Relaxed surfaces of Ba4Ag3Si20 (P-43n)

Miller indices refer to the conventional cell with roughly a = 10.4 Å. A slab's termination, or an adsorbate's site, needn't be the most stable one. Unless it was free, the lattice is the bulk crystal's, which may come from another functional.

A (111) slab (12 Ag, 16 Ba and 80 Si atoms), relaxed in r2SCAN with the first 45 atoms held:
108
Lattice="14.7593 0 0 7.3797 12.7819 0 0 0 28.4776" pbc="T T F"
Si 3.69 0 12.419
Ag 11.069 0 12.419
Ag 1.845 3.195 12.419
Si 12.914 3.195 12.419
Si 5.535 9.586 12.419
Ag 9.225 9.586 12.419
Si 14.709 4.822 12.763
Ba 11.927 6.886 12.769
Ba 17.592 6.886 12.769
Si 17.989 10.327 12.763
Si 11.581 10.415 12.763
Ba 14.759 11.792 12.769
Si 5.337 1.711 13.003
Si 10.609 3.767 13.003
Si 6.193 7.304 13.003
Si 9.371 1.74 13.086
Si 4.201 3.796 13.086
Si 8.567 7.246 13.086
Si 2.042 1.121 13.838
Si 12.768 1.208 13.838
Si 7.329 10.453 13.838
Si 14.759 8.521 13.925
Ba 7.38 4.261 14.381
Si 0 0 14.552
Si 14.759 6.272 14.721
Si 12.811 9.646 14.721
Si 16.708 9.646 14.721
Ag 5.535 1.065 15.432
Si 9.225 1.065 15.432
Si 3.69 4.261 15.432
Ag 11.069 4.261 15.432
Ag 5.535 7.456 15.432
Si 9.225 7.456 15.432
Si 11.53 1.806 15.776
Si 3.179 1.894 15.776
Ba 14.759 3.27 15.782
Si 7.43 9.082 15.776
Ba 10.212 11.147 15.782
Ba 19.307 11.147 15.782
Si 16.802 5.971 16.016
Si 11.53 8.027 16.016
Si 15.946 11.565 16.016
Si 12.768 6.001 16.098
Si 17.938 8.057 16.098
Si 13.572 11.506 16.098
Si 0 0 8.12
Si 1.914 1.101 8.75
Si 12.849 1.107 8.75
Si 7.376 10.574 8.75
Ba 4.703 2.586 9.632
Ba 10.169 2.78 9.632
Ba 7.267 7.416 9.632
Ag 12.648 5.349 9.688
Ag 18.562 8.279 9.688
Ag 13.068 11.936 9.688
Si 7.664 0.603 9.765
Si 4.07 5.843 9.765
Si 10.405 6.335 9.765
Si 15.82 2.88 9.944
Si 9.344 10.423 9.944
Si 19.114 12.26 9.944
Si 13.49 3.018 10.014
Si 20.16 10.174 10.014
Si 10.628 12.372 10.014
Si 16.724 4.979 10.289
Si 10.709 8.591 10.289
Si 16.844 11.994 10.289
Si 14.728 6.203 10.782
Si 12.767 9.707 10.782
Si 16.782 9.653 10.782
Si 7.38 4.261 10.882
Ba 0 0 11.365
Si 14.759 8.521 11.483
Si 7.394 2.025 11.702
Si 5.436 5.366 11.702
Si 9.309 5.391 11.702
Si 0 0 16.901
Si 7.443 1.945 16.868
Si 5.343 5.364 16.868
Si 9.353 5.473 16.868
Ba 14.759 8.521 17.179
Si 7.38 4.261 17.55
Si 1.931 1.14 17.708
Si 12.807 1.102 17.708
Si 7.401 10.54 17.708
Si 12.841 5.355 18.475
Ag 16.661 5.355 18.511
Si 18.461 8.443 18.475
Ag 11.067 8.457 18.511
Si 12.976 11.766 18.475
Ag 16.55 11.751 18.511
Si 7.241 0.683 18.898
Si 13.603 3.041 18.94
Si 10.547 5.93 18.898
Si 4.351 6.169 18.898
Si 20.084 10.26 18.94
Si 10.591 12.263 18.94
Ba 10.006 2.59 18.975
Ba 4.62 2.821 18.975
Ba 7.513 7.37 18.975
Si 15.927 2.996 19.087
Si 9.391 10.273 19.087
Si 18.96 12.295 19.087
Si 14.692 6.3 19.701
Si 16.717 9.574 19.701
Si 12.869 9.69 19.701
Ba 0 0 20.327
Si 14.759 8.521 20.4

A (111) slab (12 Ag, 16 Ba and 80 Si atoms), relaxed in r2SCAN with the first 45 atoms held:
108
Lattice="14.7593 0 0 7.3797 12.7819 0 0 0 28.4776" pbc="T T F"
Ag 3.69 0 12.419
Si 11.069 0 12.419
Si 1.845 3.195 12.419
Ag 12.914 3.195 12.419
Ag 5.535 9.586 12.419
Si 9.225 9.586 12.419
Si 14.81 4.822 12.763
Ba 11.927 6.886 12.769
Ba 17.592 6.886 12.769
Si 11.53 10.327 12.763
Si 17.938 10.415 12.763
Ba 14.759 11.792 12.769
Si 9.422 1.711 13.003
Si 4.15 3.767 13.003
Si 8.567 7.304 13.003
Si 5.388 1.74 13.086
Si 10.558 3.796 13.086
Si 6.193 7.246 13.086
Si 12.717 1.121 13.838
Si 1.992 1.208 13.838
Si 7.43 10.453 13.838
Si 14.759 8.521 13.925
Ba 7.38 4.261 14.381
Si 0 0 14.552
Si 14.759 6.272 14.721
Si 12.811 9.646 14.721
Si 16.708 9.646 14.721
Si 5.535 1.065 15.432
Ag 9.225 1.065 15.432
Ag 3.69 4.261 15.432
Si 11.069 4.261 15.432
Si 5.535 7.456 15.432
Ag 9.225 7.456 15.432
Si 3.229 1.806 15.776
Si 11.581 1.894 15.776
Ba 14.759 3.27 15.782
Si 7.329 9.082 15.776
Ba 10.212 11.147 15.782
Ba 19.307 11.147 15.782
Si 12.717 5.971 16.016
Si 17.989 8.027 16.016
Si 13.572 11.565 16.016
Si 16.751 6.001 16.098
Si 11.581 8.057 16.098
Si 15.946 11.506 16.098
Si 0 0 8.126
Ba 14.759 8.521 8.51
Si 1.922 1.12 8.719
Si 12.828 1.105 8.719
Si 7.388 10.557 8.719
Si 7.099 0.612 9.734
Ba 10.045 2.573 9.66
Ba 4.586 2.796 9.66
Ag 16.849 5.379 9.664
Si 10.68 5.842 9.734
Si 4.36 6.328 9.734
Ba 7.508 7.413 9.66
Ag 10.993 8.283 9.664
Ag 16.436 11.902 9.664
Si 13.696 2.874 9.934
Si 20.182 10.424 9.934
Si 10.401 12.266 9.934
Si 16.031 3.027 10.011
Si 9.365 10.167 10.011
Si 18.882 12.37 10.011
Si 12.752 4.949 10.298
Si 18.857 8.569 10.298
Si 12.669 12.047 10.298
Si 14.761 6.184 10.772
Si 12.734 9.688 10.772
Si 16.782 9.692 10.772
Si 7.38 4.261 10.875
Ba 0 0 11.357
Si 14.759 8.521 11.573
Si 7.373 2.024 11.697
Si 5.446 5.384 11.697
Si 9.32 5.373 11.697
Si 7.318 1.942 16.867
Si 9.418 5.366 16.867
Si 5.403 5.473 16.867
Si 0 0 16.955
Ba 14.759 8.521 17.18
Si 7.38 4.261 17.543
Si 1.955 1.102 17.738
Si 12.828 1.142 17.738
Si 7.357 10.538 17.738
Ag 12.849 5.398 18.515
Si 16.667 5.364 18.479
Si 11.071 8.447 18.479
Ag 18.42 8.428 18.515
Ag 13.01 11.738 18.515
Si 16.539 11.752 18.479
Si 7.542 0.697 18.905
Si 15.879 3.062 18.883
Si 4.212 5.902 18.905
Si 10.385 6.183 18.905
Si 9.472 10.281 18.883
Si 18.927 12.221 18.883
Ba 4.78 2.569 18.996
Ba 10.145 2.855 18.996
Si 13.609 3.053 19.027
Ba 7.214 7.358 18.996
Si 20.07 10.26 19.027
Si 10.598 12.252 19.027
Si 14.82 6.322 19.703
Si 12.824 9.569 19.703
Si 16.634 9.673 19.703
Si 14.759 8.521 20.446

A (110) slab (12 Ag, 16 Ba and 80 Si atoms), relaxed in r2SCAN:
108
Lattice="10.4364 0 0 0 14.7593 0 0 0 30.5593" pbc="T T F"
Si 4.953 13.69 8.143
Si 9.826 5.495 8.206
Ba 8.065 0.025 8.33
Si 4.871 1.384 8.264
Ag 8.355 3.524 8.598
Ba 2.398 7.157 8.632
Si 8.418 11.492 8.666
Si 9.482 9.483 8.825
Si 1.122 10.35 9.369
Si 6.135 11.854 9.398
Si 6.07 3.112 9.515
Si 8.958 7.279 9.585
Si 3.628 0.04 9.722
Si 0.596 4.21 9.743
Si 5.162 5.422 9.791
Ag 10.364 12.647 9.813
Si 10.337 1.928 9.88
Ag 5.336 9.489 9.905
Si 6.62 7.299 10.304
Si 1.336 14.732 10.363
Ba 3.181 11.925 11.394
Ba 3.158 2.808 11.5
Si 1.308 9.279 11.533
Si 8.785 1.172 11.608
Si 6.51 1.879 11.584
Si 3.651 6.171 11.581
Si 10.356 7.355 11.559
Si 3.639 8.535 11.594
Si 6.484 12.852 11.569
Si 8.82 13.594 11.594
Si 5.075 14.752 11.626
Ba 8.266 4.601 11.745
Si 1.334 5.456 11.663
Ba 8.307 10.204 11.849
Si 6.675 7.434 12.733
Si 1.462 14.652 12.757
Si 5.181 9.228 13.414
Si 10.404 12.871 13.391
Ag 10.415 1.819 13.462
Ag 5.187 5.524 13.471
Si 8.998 7.383 13.543
Si 0.749 10.566 13.534
Si 5.982 3.125 13.631
Si 5.905 11.566 13.595
Si 3.753 14.73 13.585
Si 0.801 4.199 13.666
Ba 1.924 7.4 14.425
Ba 7.092 14.738 14.452
Si 4.215 2.039 14.77
Si 9.461 5.329 14.778
Si 9.567 9.374 14.837
Si 4.299 12.75 14.881
Ag 2.508 11.046 15.246
Si 2.505 3.679 15.303
Si 7.723 3.679 15.257
Ag 7.726 11.046 15.313
Si 4.349 9.374 15.723
Si 9.517 12.75 15.678
Si 9.433 2.039 15.789
Si 4.242 5.329 15.781
Ba 7.143 7.4 16.134
Ba 1.874 14.738 16.107
Si 0.763 3.125 16.928
Si 6.019 4.199 16.893
Si 3.78 7.383 17.016
Si 5.967 10.566 17.025
Si 0.687 11.566 16.964
Si 8.971 14.73 16.974
Ag 5.197 1.819 17.098
Ag 10.406 5.524 17.088
Si 10.399 9.228 17.146
Si 5.186 12.871 17.168
Si 1.457 7.434 17.826
Si 6.68 14.652 17.802
Ba 3.088 10.204 18.711
Ba 3.047 4.601 18.814
Si 6.552 5.456 18.896
Si 10.293 14.752 18.934
Si 3.567 1.172 18.951
Si 1.291 1.879 18.975
Si 8.869 6.171 18.979
Si 5.137 7.355 19
Si 8.858 8.535 18.965
Si 6.527 9.279 19.027
Si 1.266 12.852 18.99
Si 3.602 13.594 18.965
Ba 8.376 2.808 19.059
Ba 8.399 11.925 19.165
Si 6.555 14.732 20.197
Si 1.402 7.299 20.255
Si 5.119 1.928 20.679
Ag 0.118 9.489 20.655
Ag 5.146 12.647 20.746
Si 8.846 0.04 20.837
Si 5.814 4.21 20.817
Si 10.38 5.422 20.768
Si 0.852 3.112 21.044
Si 3.74 7.279 20.975
Si 6.34 10.35 21.19
Si 0.916 11.854 21.161
Si 4.263 9.483 21.735
Ba 7.617 7.157 21.927
Si 3.2 11.492 21.894
Ag 3.137 3.524 21.961
Ba 2.847 0.025 22.229
Si 10.089 1.384 22.295
Si 4.608 5.495 22.353
Si 10.172 13.69 22.417

A (100) slab (12 Ag, 16 Ba and 80 Si atoms), relaxed in r2SCAN with the first 44 atoms held:
108
Lattice="10.4364 0 0 0 20.8728 0 0 0 26.2364" pbc="T T F"
Si 0.875 3.692 11.313
Si 9.561 6.745 11.313
Si 0.875 14.128 11.313
Si 9.561 17.181 11.313
Si 3.692 0.803 11.384
Si 6.745 9.633 11.384
Si 3.692 11.24 11.384
Si 6.745 20.069 11.384
Si 1.378 1.378 11.887
Si 9.059 9.059 11.887
Si 1.378 11.814 11.887
Si 9.059 19.495 11.887
Si 6.093 4.415 12.035
Si 4.343 6.022 12.035
Si 6.093 14.851 12.035
Si 4.343 16.458 12.035
Ba 8.434 2.003 12.512
Ba 2.003 8.434 12.512
Ba 8.434 12.439 12.512
Ba 2.003 18.87 12.512
Si 5.218 0 13.118
Ag 0 5.218 13.118
Si 5.218 10.436 13.118
Ag 0 15.655 13.118
Ba 3.216 3.216 13.725
Ba 7.221 7.221 13.725
Ba 3.216 13.652 13.725
Ba 7.221 17.657 13.725
Si 0.803 0.875 14.201
Si 9.633 9.561 14.201
Si 0.803 11.312 14.201
Si 9.633 19.998 14.201
Si 6.596 3.841 14.35
Si 3.841 6.596 14.35
Si 6.596 14.277 14.35
Si 3.841 17.032 14.35
Si 6.022 1.526 14.852
Si 8.91 4.343 14.924
Si 1.526 6.093 14.924
Si 4.415 8.91 14.852
Si 6.022 11.963 14.852
Si 8.91 14.779 14.924
Si 1.526 16.53 14.924
Si 4.415 19.347 14.852
Ag 0.05 15.661 8.167
Ba 1.843 2.138 8.416
Ba 2.108 12.456 8.612
Ba 8.259 18.771 8.635
Si 4.819 0.932 8.68
Ba 8.207 8.216 8.705
Si 4.129 4.408 8.836
Si 9.028 1.463 9.081
Si 1.386 19.589 9.09
Si 9.017 11.743 9.187
Si 4.308 14.836 9.169
Si 1.399 8.975 9.258
Si 5.966 16.407 9.32
Si 5.846 5.786 9.498
Si 6.889 0.828 9.736
Si 9.559 3.711 9.719
Si 0.849 6.692 9.674
Si 6.829 11.313 9.749
Si 9.531 13.992 9.667
Si 0.919 17.354 9.7
Si 3.611 20.012 9.73
Si 3.58 9.52 9.771
Si 10.405 0.042 10.485
Ag 5.195 2.669 10.524
Si 2.591 5.21 10.515
Si -0.001 10.409 10.519
Si 7.873 15.578 10.539
Si 2.561 15.727 10.538
Si 7.888 5.151 10.615
Ag 5.186 7.877 10.563
Ag 5.262 12.997 10.555
Ag 5.169 18.325 10.626
Ag 7.803 10.42 15.647
Si 0.07 13.105 15.639
Ag 7.744 20.798 15.649
Ag 2.641 0.02 15.66
Si 0.084 2.664 15.665
Si 5.246 5.241 15.716
Si 10.424 7.812 15.73
Ag 2.544 10.424 15.737
Si 10.41 18.23 15.698
Si 5.188 15.604 15.757
Si 4.323 1.588 16.456
Si 8.775 6.152 16.531
Si 6.09 8.869 16.499
Si 4.413 12.139 16.532
Si 1.518 14.801 16.523
Si 8.939 16.496 16.547
Si 6.097 19.224 16.516
Si 1.655 4.289 16.558
Si 9.918 11.021 16.722
Si 9.686 0.771 16.881
Si 3.916 3.777 17.021
Si 6.667 17.028 16.962
Si 6.55 6.647 17.134
Si 0.807 19.98 17.109
Si 3.752 14.287 17.159
Si 0.821 9.287 17.44
Ba 7.453 13.423 17.546
Ba 7.346 3.046 17.59
Si 4.289 10.061 17.558
Ba 3.167 17.812 17.602
Ba 3.191 7.043 17.846
Ag 10.428 5.237 18.075

A (211) slab (18 Ag, 24 Ba and 120 Si atoms), relaxed in r2SCAN with the first 60 atoms held:
162
Lattice="14.7593 0 0 0 18.0764 0 0 0 28.2223" pbc="T T F"
Ba 4.547 7.882 11.801
Ba 10.212 7.882 11.801
Ba 4.547 16.92 11.801
Ba 10.212 16.92 11.801
Si 13.572 8.116 12.219
Si 1.187 8.198 12.161
Si 1.187 17.154 12.219
Si 13.572 17.237 12.161
Ag 1.845 1.506 12.371
Si 12.914 1.506 12.371
Ba 0 4.869 12.446
Si 1.845 10.545 12.371
Ag 12.914 10.545 12.371
Ba 0 13.907 12.446
Si 10.609 2.09 12.942
Si 4.15 11.128 12.942
Si 4.201 2.173 12.972
Si 10.558 11.211 12.972
Si 7.38 0 13.436
Ba 7.38 3.469 13.436
Si 3.69 4.519 13.436
Ag 11.069 4.519 13.436
Si 7.38 6.652 13.436
Si 7.38 9.038 13.436
Ba 7.38 12.507 13.436
Ag 3.69 13.557 13.436
Si 11.069 13.557 13.436
Si 7.38 15.69 13.436
Si 14.709 1.85 13.997
Si 0.051 10.889 13.997
Ag 1.845 7.532 14.501
Si 12.914 7.532 14.501
Si 1.845 16.57 14.501
Ag 12.914 16.57 14.501
Si 5.431 0.795 14.561
Si 9.328 0.795 14.561
Si 5.337 5.938 14.557
Si 9.371 5.938 14.645
Si 5.431 9.834 14.561
Si 9.328 9.834 14.561
Si 5.388 14.976 14.645
Si 9.422 14.976 14.557
Si 2.042 5.103 15.147
Si 12.717 14.141 15.147
Si 12.768 5.186 15.176
Si 10.609 7.876 15.242
Si 1.992 14.224 15.176
Si 4.15 16.914 15.242
Si 4.201 7.876 15.33
Si 10.558 16.914 15.33
Si 0 3.808 15.447
Si 14.709 8.95 15.368
Si 0 12.846 15.447
Si 0.051 17.988 15.368
Ba 2.832 1.856 16.062
Ba 11.927 1.856 16.062
Ba 2.832 10.895 16.062
Ba 11.927 10.895 16.062
Si 8.567 2.173 16.421
Si 6.193 11.211 16.421
Si 9.335 4.733 7.826
Si 5.424 13.771 7.826
Ba 7.636 1.964 8.162
Ba 7.123 11.002 8.162
Si 7.257 5.494 8.44
Ag 9.383 7.265 8.398
Si 7.502 14.532 8.44
Ag 5.376 16.303 8.398
Si 3.316 7.962 8.58
Si 11.443 17.001 8.58
Si 11.613 8.324 8.789
Si 3.146 17.362 8.789
Si 5.368 6.942 8.856
Si 9.391 15.98 8.856
Ba 14.67 0.367 9.021
Ba 0.09 9.405 9.021
Si 14.745 5.993 9.138
Si 0.014 15.031 9.138
Si 14.748 3.686 9.28
Si 0.012 12.724 9.28
Ag 11.127 1.239 9.366
Ag 3.632 10.277 9.366
Si 7.363 7.973 9.718
Si 7.396 17.011 9.718
Si 3.326 1.263 10.032
Si 11.433 10.301 10.032
Si 9.377 4.533 10.24
Ag 5.561 4.68 10.198
Si 1.95 6.816 10.214
Si 5.382 13.572 10.24
Ag 9.199 13.719 10.198
Si 12.81 15.854 10.214
Si 12.776 2.887 10.336
Si 1.951 3.103 10.334
Si 12.828 6.82 10.257
Si 1.983 11.925 10.336
Si 12.808 12.141 10.334
Si 1.932 15.858 10.257
Si 5.371 2.244 10.847
Si 9.388 11.282 10.847
Si 9.378 2.188 10.909
Si 5.381 11.226 10.909
Si 11.626 4.842 10.975
Si 3.244 4.922 11.048
Si 7.606 6 11.037
Si 3.133 13.881 10.975
Si 11.515 13.96 11.048
Si 7.153 15.038 11.037
Si 7.349 0.885 11.205
Si 7.41 9.923 11.205
Si 6.19 2.041 16.522
Si 8.569 11.079 16.522
Ag 5.543 4.48 16.588
Si 9.172 4.528 16.62
Ba 7.358 7.828 16.594
Ag 9.217 13.518 16.588
Si 5.588 13.566 16.62
Ba 7.402 16.866 16.594
Si 11.509 5.045 17.197
Si 3.178 5.156 17.223
Si 3.25 14.083 17.197
Si 11.582 14.194 17.223
Si 0.037 0.644 17.707
Si 0.018 3.028 17.738
Si 3.67 7.504 17.739
Si 14.722 9.682 17.707
Si 14.742 12.067 17.738
Si 11.09 16.542 17.739
Ba 14.703 6.423 17.839
Ag 11.004 7.465 17.759
Ba 0.056 15.461 17.839
Ag 3.755 16.503 17.759
Si 7.395 4.827 18.294
Si 7.365 13.865 18.294
Ag 9.128 1.555 18.843
Si 12.746 3.682 18.754
Si 1.993 3.811 18.806
Si 1.992 8.932 18.811
Si 12.701 8.98 18.826
Ag 5.632 10.593 18.843
Si 2.013 12.72 18.754
Si 12.767 12.849 18.806
Si 2.058 18.018 18.826
Si 12.768 17.97 18.811
Si 5.611 1.497 18.875
Si 9.148 10.535 18.875
Si 3.208 1.832 19.28
Si 11.54 1.771 19.311
Si 5.38 8.169 19.313
Si 9.217 8.172 19.349
Si 3.219 10.81 19.311
Si 11.552 10.87 19.28
Si 5.543 17.21 19.349
Si 9.379 17.208 19.313
Si 7.327 6.881 19.616
Si 7.432 15.919 19.616
Si 7.241 2.97 19.842
Si 7.518 12.008 19.842
Ba 4.699 4.943 20.19
Ba 10.001 4.853 20.2
Ba 4.758 13.892 20.2
Ba 10.06 13.981 20.19

A (210) slab (18 Ag, 24 Ba and 120 Si atoms), relaxed in r2SCAN with the first 74 atoms held:
162
Lattice="10.4364 0 0 0 23.3365 0 0 0 30.9494" pbc="T T F"
Ba 7.221 10.773 12.311
Si 3.841 2.95 12.444
Si 3.692 19.779 12.382
Si 6.093 14.038 12.567
Si 1.378 20.517 12.574
Si 9.633 8.466 12.932
Si 0.875 15.008 12.891
Ba 8.434 21.356 12.854
Si 0 4.667 13.125
Ag 5.218 16.336 13.125
Si 6.745 18.342 13.1
Si 1.526 2.757 13.182
Si 4.343 12.601 13.286
Si 6.022 6.027 13.424
Ba 3.216 22.983 13.396
Si 6.596 0.485 13.676
Si 0.803 6.901 13.715
Si 9.059 18.053 13.806
Ba 2.003 10.23 13.939
Si 8.91 1.192 13.965
Si 5.218 2.334 14.292
Si 5.218 8.168 14.292
Si 9.561 12.277 14.256
Si 2.609 14.002 14.292
Si 7.827 14.002 14.292
Si 9.561 15.726 14.328
Si 5.218 19.836 14.292
Si 8.91 3.476 14.619
Ba 2.003 17.774 14.645
Si 9.059 9.951 14.777
Si 6.596 4.182 14.908
Si 0.803 21.103 14.869
Ba 3.216 5.021 15.187
Si 6.022 21.977 15.16
Si 4.343 15.403 15.298
Si 1.526 1.91 15.402
Si 0 0 15.459
Si 6.745 9.662 15.483
Ag 5.218 11.668 15.459
Ba 8.434 6.648 15.73
Si 0.875 12.996 15.693
Si 9.633 19.537 15.652
Si 1.378 7.486 16.009
Si 6.093 13.966 16.016
Si 3.841 1.718 16.14
Si 3.692 8.225 16.202
Ba 7.221 17.231 16.272
Si 4.415 19.246 16.525
Ag 0 3.5 16.625
Si 0 9.335 16.625
Ag 0 15.169 16.625
Ag 2.609 21.003 16.625
Ag 7.827 21.003 16.625
Si 4.415 22.759 16.726
Ba 7.221 1.438 16.979
Si 3.692 10.445 17.049
Si 3.841 16.952 17.111
Si 6.093 4.703 17.235
Si 1.378 11.183 17.242
Ba 8.434 12.021 17.521
Si 0.875 5.673 17.558
Si 9.633 22.468 17.599
Ag 5.218 7.001 17.792
Si 6.745 9.007 17.768
Si 1.526 16.759 17.849
Si 0 18.669 17.792
Si 4.343 3.266 17.953
Ba 3.216 13.649 18.063
Si 6.022 20.029 18.091
Si 6.596 14.487 18.343
Si 0.803 20.903 18.382
Si 9.059 8.719 18.474
Ba 2.003 0.896 18.606
Si 8.91 15.193 18.632
Ba 8.63 7.332 8.302
Si 0.394 0.078 8.491
Si 4.092 21.781 8.47
Si 6.874 4.533 8.553
Si 5.653 0.079 8.705
Ag 5.462 2.559 8.747
Si 6.037 15.421 8.934
Si 9.154 4.035 9.037
Si 6.647 9.834 9.111
Ba 2.045 19.507 9.292
Si 9.492 1.73 9.547
Si 8.874 10.528 9.483
Si 5.199 11.608 9.547
Ba 1.929 3.972 9.749
Si 9.472 21.705 9.708
Si 2.561 23.135 9.66
Si 7.788 0.092 9.843
Si 0.909 7.101 10.001
Si 8.864 12.729 9.997
Si 9.038 19.334 10.009
Si 6.533 13.471 10.216
Si 6.097 5.831 10.333
Ba 3.12 14.156 10.37
Si 5.468 17.032 10.476
Si 4.205 1.326 10.581
Si 6.016 8.153 10.562
Ag 5.191 21 10.733
Si 0.155 9.246 10.757
Si 1.549 11.156 10.81
Si 6.788 19.065 10.804
Si 9.742 5.528 10.935
Ba 8.64 15.903 10.944
Si 0.844 22.325 11.091
Si 1.361 16.809 11.36
Si 5.998 23.269 11.404
Si 3.869 11.02 11.455
Ba 7.415 3.157 11.677
Si 3.534 17.575 11.68
Ag 0.009 1.206 11.926
Si 4.363 5.248 11.882
Ag 7.878 6.903 11.94
Ag 2.572 6.987 11.916
Ag 0.062 12.82 11.913
Si 10.407 18.704 11.913
Si 4.364 8.753 12.083
Si 7.818 4.649 18.923
Si 9.555 2.955 18.971
Si 2.624 4.736 18.967
Si 9.531 6.407 18.963
Si 5.246 10.452 18.952
Si 5.226 16.345 18.963
Si 5.273 22.159 19.005
Ba 2.138 8.554 19.336
Si 8.792 17.518 19.273
Si 9.052 0.623 19.468
Si 0.806 11.764 19.611
Si 6.55 18.218 19.588
Si 5.915 12.687 19.749
Ba 3.266 19.013 19.904
Si 4.44 6.06 19.965
Ag 5.293 2.27 20.108
Si 10.408 13.946 20.085
Si 6.775 0.277 20.162
Si 1.582 15.868 20.157
Si 0.877 3.653 20.387
Ba 8.419 20.782 20.44
Si 9.64 10.185 20.497
Si 1.376 21.6 20.578
Si 6.187 4.563 20.677
Si 3.857 15.65 20.769
Si 3.608 22.317 20.815
Ag 0.06 17.593 21.027
Ag 0.353 6.036 21.122
Ag 7.317 11.106 21.153
Ag 2.886 11.528 21.226
Si 10.414 0.012 21.317
Ba 7.389 7.563 21.327
Si 4.9 9.933 21.274
Si 4.351 13.461 21.256
Si 3.681 1.133 21.627
Ba 7.413 15.079 21.597
Si 1.452 1.762 21.674
Si 4.089 7.674 21.731
Si 9.411 12.413 21.824
Si 0.804 11.005 22.345
Si 10.43 8.77 22.382
Si 1.92 7.399 22.467
Ba 3.473 4.357 22.566
